Relaxed crystal structures

ZnO2 (Pnnm), relaxed in r2SCAN:
{"group": "Pnnm", "cell": {"a": 3.851, "b": 4.859, "c": 3.142}, "sites": [["Zn", "2a", 0, 0, 0], ["O", "4g", 0.1554, 0.4104, 0]]}

Zn2Mo3O8 (R-3m), relaxed in r2SCAN:
{"group": "R-3m", "cell": {"a": 5.767, "c": 31.227}, "sites": [["Zn", "6c", 0, 0, 0.309], ["Zn", "6c", 0, 0, 0.1811], ["Mo", "18h", 0.1853, 0.8147, 0.0844], ["O", "18h", 0.8397, 0.1603, 0.0523], ["O", "18h", 0.4943, 0.5057, 0.1235], ["O", "6c", 0, 0, 0.1195], ["O", "6c", 0, 0, 0.371]]}
